Relaxed structures from a DFT study of the aqueous equilibrium C2H7NO ⇌ C2H6NO⁻ + H⁺; ligand, in any protonation state: ethanolamine

They can include metastable forms and fragments. Learned potentials proposed many of the starting structures.

A dissolved species (2 C, 7 H, 1 N and 1 O atoms, singlet), relaxed in B3LYP-D4 in a continuum of water:
11
pbc="F F F"
N -0.109 -1.285 -0.433
C 0.631 -0.024 -0.321
C -0.255 1.027 0.334
O -0.745 0.568 1.595
H 0.52 -2.064 -0.633
H -0.782 -1.244 -1.202
H 0.995 0.37 -1.29
H 1.515 -0.2 0.315
H -1.104 1.268 -0.335
H 0.309 1.955 0.512
H -0.976 -0.369 1.458

A dissolved species (2 C, 7 H, 1 N and 1 O atoms, singlet), relaxed in B3LYP-D4 in a continuum of water:
11
pbc="F F F"
N 0.227 -1.59 -0.108
C -0.084 -0.393 0.672
C -0.435 0.856 -0.133
O 0.63 1.292 -0.983
H 1.014 -1.41 -0.735
H -0.565 -1.837 -0.706
H 0.779 -0.164 1.323
H -0.933 -0.611 1.342
H -0.732 1.669 0.557
H -1.288 0.649 -0.799
H 1.387 1.54 -0.43

A dissolved species (2 C, 7 H, 1 N and 1 O atoms, singlet), relaxed in B3LYP-D4 in a continuum of water:
11
pbc="F F F"
N 0.188 0.541 -1.452
C 0.284 -0.544 -0.47
C -0.516 -0.249 0.783
O 0.063 0.876 1.456
H 0.645 1.381 -1.094
H 0.692 0.287 -2.303
H -0.127 -1.463 -0.919
H 1.329 -0.77 -0.175
H -0.502 -1.135 1.442
H -1.566 -0.03 0.517
H -0.492 1.107 2.215

A dissolved species with 12 outer waters (2 C, 31 H, 1 N and 13 O atoms, singlet), relaxed in B3LYP-D4 in a continuum of water:
47
pbc="F F F"
N -0.778 -3.012 1.134
C -1.638 -1.873 1.481
C -2.038 -0.981 0.313
O -0.901 -0.378 -0.314
H -0.046 -2.719 0.482
H -1.316 -3.736 0.653
H -1.117 -1.257 2.233
H -2.551 -2.256 1.962
H -2.727 -0.196 0.672
H -2.556 -1.562 -0.466
H -0.355 0.088 0.375
O 2.548 1.773 -0.234
H 3.128 2.53 -0.065
H 2.108 1.947 -1.115
O 1.285 2.123 -2.576
H 1.469 1.285 -3.066
H 0.325 2.069 -2.349
O 2.057 -1.137 2.736
H 2.627 -0.895 3.481
H 1.617 -1.991 2.995
O -3.119 1.31 -3.953
H -2.482 1.492 -3.218
H -2.622 1.506 -4.761
O 1.818 -0.32 -3.759
H 1.206 -0.565 -4.47
H 1.561 -0.89 -2.986
O -2.246 3.617 -0.025
H -3.212 3.69 -0.021
H -2.018 3.183 0.837
O -1.531 2.337 2.287
H -1.289 2.946 3
H -0.704 1.834 2.081
O 0.743 -3.439 3.318
H 0.139 -3.409 2.501
H 1.301 -4.222 3.195
O 1.177 -1.751 -1.54
H 1.91 -1.514 -0.921
H 0.388 -1.302 -1.157
O 3.193 -0.927 0.171
H 2.85 -1.064 1.081
H 3.077 0.036 0.014
O -1.372 1.796 -1.89
H -1.256 0.976 -1.348
H -1.706 2.473 -1.251
O 0.633 0.893 1.512
H 1.092 0.19 2.027
H 1.33 1.303 0.944

A dissolved species with 12 outer waters (2 C, 31 H, 1 N and 13 O atoms, singlet), relaxed in B3LYP-D4 in a continuum of water:
47
pbc="F F F"
N -1.239 -1.251 2.546
C -0.76 0.086 2.916
C -1.433 1.252 2.2
O -1.13 1.302 0.802
H -1.154 -1.402 1.54
H -2.232 -1.348 2.77
H 0.327 0.129 2.737
H -0.909 0.219 4
H -1.129 2.2 2.677
H -2.528 1.166 2.284
H -0.203 1.623 0.674
O -0.357 -0.624 -3.296
H -0.858 0.222 -3.342
H 0.576 -0.351 -3.474
O -0.601 -1.078 -0.628
H -0.814 -0.208 -0.223
H -0.479 -0.902 -1.599
O 1.462 1.896 0.276
H 2.018 2.416 0.875
H 1.788 0.958 0.332
O 0.418 -3.082 3.634
H 0.368 -3.004 4.599
H -0.263 -2.417 3.273
O -3.368 -1.466 -0.843
H -2.385 -1.492 -0.774
H -3.573 -1.924 -1.672
O 2.681 -2.038 2.557
H 1.88 -2.421 3.004
H 3.041 -1.4 3.191
O 1.014 2.617 -2.394
H 1.152 2.407 -1.444
H 0.072 2.405 -2.578
O 2.179 0.432 -3.672
H 1.864 1.25 -3.22
H 2.784 -0.006 -3.03
O 3.776 -0.91 -1.835
H 4.564 -0.408 -1.578
H 3.183 -0.884 -1.042
O 2.021 -0.752 0.238
H 1.109 -1.015 -0.032
H 2.221 -1.226 1.084
O -3.218 1.352 -0.973
H -2.493 1.432 -0.309
H -3.398 0.385 -0.996
O -1.613 1.847 -3.092
H -2.086 2.308 -3.801
H -2.275 1.706 -2.361

A dissolved species with 12 outer waters (2 C, 31 H, 1 N and 13 O atoms, singlet), relaxed in B3LYP-D4 in a continuum of water:
47
pbc="F F F"
N -2.256 -1.263 1.054
C -1.396 -0.183 1.55
C -1.998 1.216 1.488
O -2.314 1.616 0.154
H -2.5 -1.101 0.075
H -3.14 -1.282 1.569
H -0.457 -0.203 0.975
H -1.131 -0.397 2.599
H -1.292 1.932 1.947
H -2.938 1.253 2.062
H -1.474 1.638 -0.376
O 0.171 3.86 -2.818
H -0.551 4.461 -2.499
H -0.045 3.674 -3.744
O 3.514 -4.417 0.908
H 2.841 -3.749 1.195
H 3.087 -5.277 1.037
O -0.03 1.615 -1.272
H 0.793 1.519 -0.73
H 0.086 2.415 -1.843
O 3.725 -3.608 -1.721
H 3.312 -4.265 -2.303
H 3.67 -3.998 -0.813
O 1.952 0.02 2.711
H 1.814 -0.892 2.351
H 1.105 0.258 3.117
O -1.763 5.504 -1.805
H -2.353 5.865 -2.484
H -2.355 5.006 -1.185
O -3.301 4.121 -0.02
H -4.23 4.046 -0.284
H -2.972 3.184 0.044
O 2.272 1.068 0.122
H 2.386 0.204 -0.331
H 2.133 0.817 1.064
O -0.282 -0.917 -2.271
H -0.259 0.023 -1.961
H -1.003 -1.329 -1.772
O 1.708 -2.413 1.451
H 1.805 -2.044 0.536
H 0.802 -2.817 1.467
O 2.147 -1.437 -1.072
H 1.299 -1.382 -1.573
H 2.673 -2.184 -1.444
O -0.792 -3.52 1.376
H -1.066 -3.926 2.212
H -1.399 -2.714 1.258

A dissolved species (2 C, 6 H, 1 N and 1 O atoms, charge -1, singlet), relaxed in B3LYP-D4 in a continuum of water:
10
pbc="F F F"
N 0.501 0.606 -1.271
C 0.238 -0.512 -0.356
C -0.434 -0.133 0.976
O 0.312 0.726 1.767
H 1.06 1.312 -0.787
H -0.38 1.069 -1.507
H -0.392 -1.253 -0.883
H 1.202 -1.01 -0.138
H -0.67 -1.101 1.49
H -1.438 0.297 0.71

A dissolved species (2 C, 6 H, 1 N and 1 O atoms, charge -1, singlet), relaxed in B3LYP-D4 in a continuum of water:
10
pbc="F F F"
N 1.204 -0.272 -0.681
C 0.31 0.377 0.286
C -1.046 -0.337 0.364
O -1.763 -0.317 -0.823
H 2.062 0.27 -0.797
H 0.752 -0.282 -1.598
H 0.79 0.354 1.281
H 0.125 1.446 0.04
H -1.599 0.144 1.211
H -0.837 -1.382 0.716

A dissolved species (2 C, 6 H, 1 N and 1 O atoms, charge -1, singlet), relaxed in B3LYP-D4 in a continuum of water:
10
pbc="F F F"
N 0.887 0.47 -0.994
C -0.091 0.528 0.101
C -0.67 -0.859 0.425
O -1.57 -0.856 1.478
H 1.711 -0.058 -0.699
H 1.221 1.406 -1.227
H 0.333 0.952 1.036
H -0.915 1.197 -0.205
H -1.116 -1.249 -0.528
H 0.21 -1.531 0.613

A dissolved species with 12 outer waters (2 C, 30 H, 1 N and 13 O atoms, charge -1, singlet), relaxed in B3LYP-D4 in a continuum of water:
46
pbc="F F F"
N -1.362 0.099 -1.48
C -1.35 -1.041 -0.55
C -1.53 -0.677 0.924
O -0.464 0.1 1.418
H -0.774 0.852 -1.114
H -2.305 0.487 -1.555
H -2.142 -1.743 -0.858
H -0.389 -1.568 -0.665
H -1.624 -1.624 1.496
H -2.496 -0.143 1.045
O 2.646 -2.086 -0.894
H 2.627 -1.217 -1.352
H 2.283 -1.911 0.011
O -1.308 2.503 1.708
H -0.95 1.544 1.581
H -0.68 3.067 1.232
O 0.84 -3.274 -2.571
H 1.509 -2.919 -1.931
H 1.345 -3.831 -3.182
O -3.702 2.56 0.331
H -3.737 3.419 -0.116
H -2.838 2.565 0.812
O -1.036 2.727 4.421
H -1.132 2.748 3.435
H -0.319 3.349 4.616
O 2.278 0.284 -2.33
H 1.525 -0.033 -2.895
H 2.925 0.677 -2.934
O 0.097 -0.771 -3.575
H -0.537 -0.426 -2.858
H 0.302 -1.697 -3.307
O 1.54 -1.669 1.567
H 0.808 -0.987 1.502
H 2.014 -1.426 2.39
O 2.42 -0.751 4.119
H 2.998 0.024 4.056
H 1.497 -0.382 4.166
O -0.173 0.038 4.043
H -0.416 0.947 4.319
H -0.318 0.043 3.044
O -1.007 -0.623 -6.072
H -0.591 -0.671 -5.174
H -0.366 -0.138 -6.613
O 1.435 1.535 0.071
H 0.75 0.946 0.479
H 1.707 1.094 -0.76

A dissolved species with 12 outer waters (2 C, 30 H, 1 N and 13 O atoms, charge -1, singlet), relaxed in B3LYP-D4 in a continuum of water:
46
pbc="F F F"
N -0.177 0.459 -2.45
C -1.497 0.268 -1.829
C -1.775 1.201 -0.647
O -0.858 1.021 0.4
H 0.545 0.434 -1.727
H -0.12 1.392 -2.867
H -2.27 0.411 -2.602
H -1.566 -0.778 -1.488
H -2.814 1.015 -0.302
H -1.751 2.25 -1.015
O 0.491 -2.587 -0.544
H -0.051 -2.296 0.226
H 0.783 -3.483 -0.322
O 2.637 -0.829 -0.273
H 2.269 0.082 -0.169
H 1.856 -1.42 -0.392
O 3.317 -1.126 -3.006
H 3.128 -0.987 -2.051
H 2.434 -1.277 -3.409
O -0.772 -1.304 1.503
H -0.833 -0.392 1.036
H -1.347 -1.218 2.291
O -2.25 -0.425 3.765
H -1.83 -0.663 4.605
H -1.848 0.447 3.515
O 0.707 -1.475 -4.059
H 0.317 -0.709 -3.494
H 0.648 -1.176 -4.979
O -1.114 1.88 2.816
H -1.105 1.6 1.833
H -0.159 1.844 3.051
O -2.139 4.397 3.053
H -2.596 4.414 3.906
H -1.763 3.481 2.988
O 1.701 1.591 2.999
H 1.759 1.807 2.04
H 1.76 0.608 2.989
O 1.784 -1.177 2.539
H 0.853 -1.256 2.212
H 2.302 -1.126 1.712
O 1.581 1.684 0.219
H 0.565 1.466 0.222
H 1.704 2.42 -0.397
O -0.9 -3.671 -3.618
H -1.272 -3.914 -4.478
H -0.332 -2.883 -3.805

A dissolved species with 12 outer waters (2 C, 30 H, 1 N and 13 O atoms, charge -1, singlet), relaxed in B3LYP-D4 in a continuum of water:
46
pbc="F F F"
N -2.379 -0.646 -1.735
C -1.655 -1.892 -1.439
C -1.505 -2.206 0.052
O -0.755 -1.236 0.731
H -1.971 0.126 -1.203
H -3.35 -0.72 -1.423
H -2.179 -2.723 -1.94
H -0.653 -1.82 -1.893
H -1.033 -3.208 0.14
H -2.522 -2.301 0.493
O 1.753 -1.035 0.215
H 1.932 -0.1 0.47
H 0.741 -1.14 0.372
O 0.315 1.258 3.172
H 0.44 1.633 4.056
H 0.222 0.273 3.298
O -0.018 -1.425 3.217
H -0.365 -1.427 2.261
H 0.884 -1.798 3.131
O -1.571 1.16 1.006
H -1.108 1.418 1.826
H -1.29 0.174 0.873
O 0.535 1.139 -3.163
H -0.281 0.798 -3.598
H 1.071 0.339 -2.953
O 4.201 3.275 1.35
H 4.961 2.743 1.072
H 3.421 2.679 1.227
O 2.574 -2.37 2.452
H 2.364 -1.895 1.605
H 3.311 -1.873 2.84
O 0.101 2.457 -0.777
H -0.58 1.986 -0.239
H 0.195 1.947 -1.618
O 2.028 -1.092 -2.468
H 2.97 -0.987 -2.67
H 1.972 -1.091 -1.473
O -4.265 1.452 0.84
H -4.398 2.13 0.161
H -3.28 1.362 0.914
O -1.856 0.191 -4.237
H -2.135 -0.172 -3.327
H -1.726 -0.589 -4.797
O 2.019 1.645 1.013
H 1.474 1.561 1.831
H 1.39 1.998 0.333
